Relaxed crystal structures

Na2CrCl4 (Pbam), relaxed in PBE:
{"group": "Pbam", "cell": {"a": 7.351, "b": 11.196, "c": 3.981}, "sites": [["Na", "4g", 0.1312, 0.3056, 0], ["Cr", "2b", 0, 0, 0.5], ["Cl", "4g", 0.2268, 0.0403, 0], ["Cl", "4h", 0.0906, 0.7957, 0.5]]}

Na2MnCl4 (Pbam), relaxed in PBE:
{"group": "Pbam", "cell": {"a": 6.978, "b": 12.049, "c": 3.877}, "sites": [["Na", "4g", 0.0867, 0.3193, 0], ["Mn", "2b", 0, 0, 0.5], ["Cl", "4g", 0.2379, 0.0428, 0], ["Cl", "4h", 0.1191, 0.8045, 0.5]]}

Ag2NiCl4 (Cmmm), relaxed in PBE:
{"group": "Cmmm", "cell": {"a": 8.326, "b": 10.975, "c": 3.626}, "sites": [["Ag", "4e", 0.25, 0.25, 0], ["Ni", "2c", 0.5, 0, 0.5], ["Cl", "4g", 0.3032, 0, 0], ["Cl", "4j", 0, 0.2795, 0.5]]}

Li2VCl4 (Cmmm), relaxed in PBE:
{"group": "Cmmm", "cell": {"a": 7.374, "b": 10.437, "c": 3.58}, "sites": [["Li", "4e", 0.25, 0.25, 0], ["V", "2c", 0.5, 0, 0.5], ["Cl", "4g", 0.2661, 0, 0], ["Cl", "4j", 0, 0.2621, 0.5]]}

In2VI4 (Pbam), relaxed in PBE:
{"group": "Pbam", "cell": {"a": 9.814, "b": 13.166, "c": 4.339}, "sites": [["In", "4g", 0.118, 0.3126, 0], ["V", "2b", 0, 0, 0.5], ["I", "4g", 0.1776, 0.0611, 0], ["I", "4h", 0.1178, 0.803, 0.5]]}

K2CrCl4 (Pbam), relaxed in PBE:
{"group": "Pbam", "cell": {"a": 7.65, "b": 12.243, "c": 4.17}, "sites": [["K", "4g", 0.0811, 0.3225, 0], ["Cr", "2b", 0, 0, 0.5], ["Cl", "4g", 0.2085, 0.0519, 0], ["Cl", "4h", 0.1175, 0.8208, 0.5]]}

Tl2VI4 (Pbam), relaxed in PBE:
{"group": "Pbam", "cell": {"a": 10.041, "b": 13.349, "c": 4.38}, "sites": [["Tl", "4g", 0.1375, 0.3083, 0], ["V", "2b", 0, 0, 0.5], ["I", "4g", 0.1784, 0.0515, 0], ["I", "4h", 0.0998, 0.8001, 0.5]]}

La2VTe4 (Pbam), relaxed in PBE:
{"group": "Pbam", "cell": {"a": 7.845, "b": 12.702, "c": 4.552}, "sites": [["La", "4g", 0.1004, 0.3262, 0], ["V", "2b", 0, 0, 0.5], ["Te", "4g", 0.2236, 0.056, 0], ["Te", "4h", 0.1182, 0.7944, 0.5]]}

K2VBr4 (Pbam), relaxed in PBE:
{"group": "Pbam", "cell": {"a": 8.02, "b": 13.494, "c": 4.198}, "sites": [["K", "4g", 0.0776, 0.3245, 0], ["V", "2b", 0, 0, 0.5], ["Br", "4g", 0.2062, 0.0459, 0], ["Br", "4h", 0.1169, 0.8179, 0.5]]}
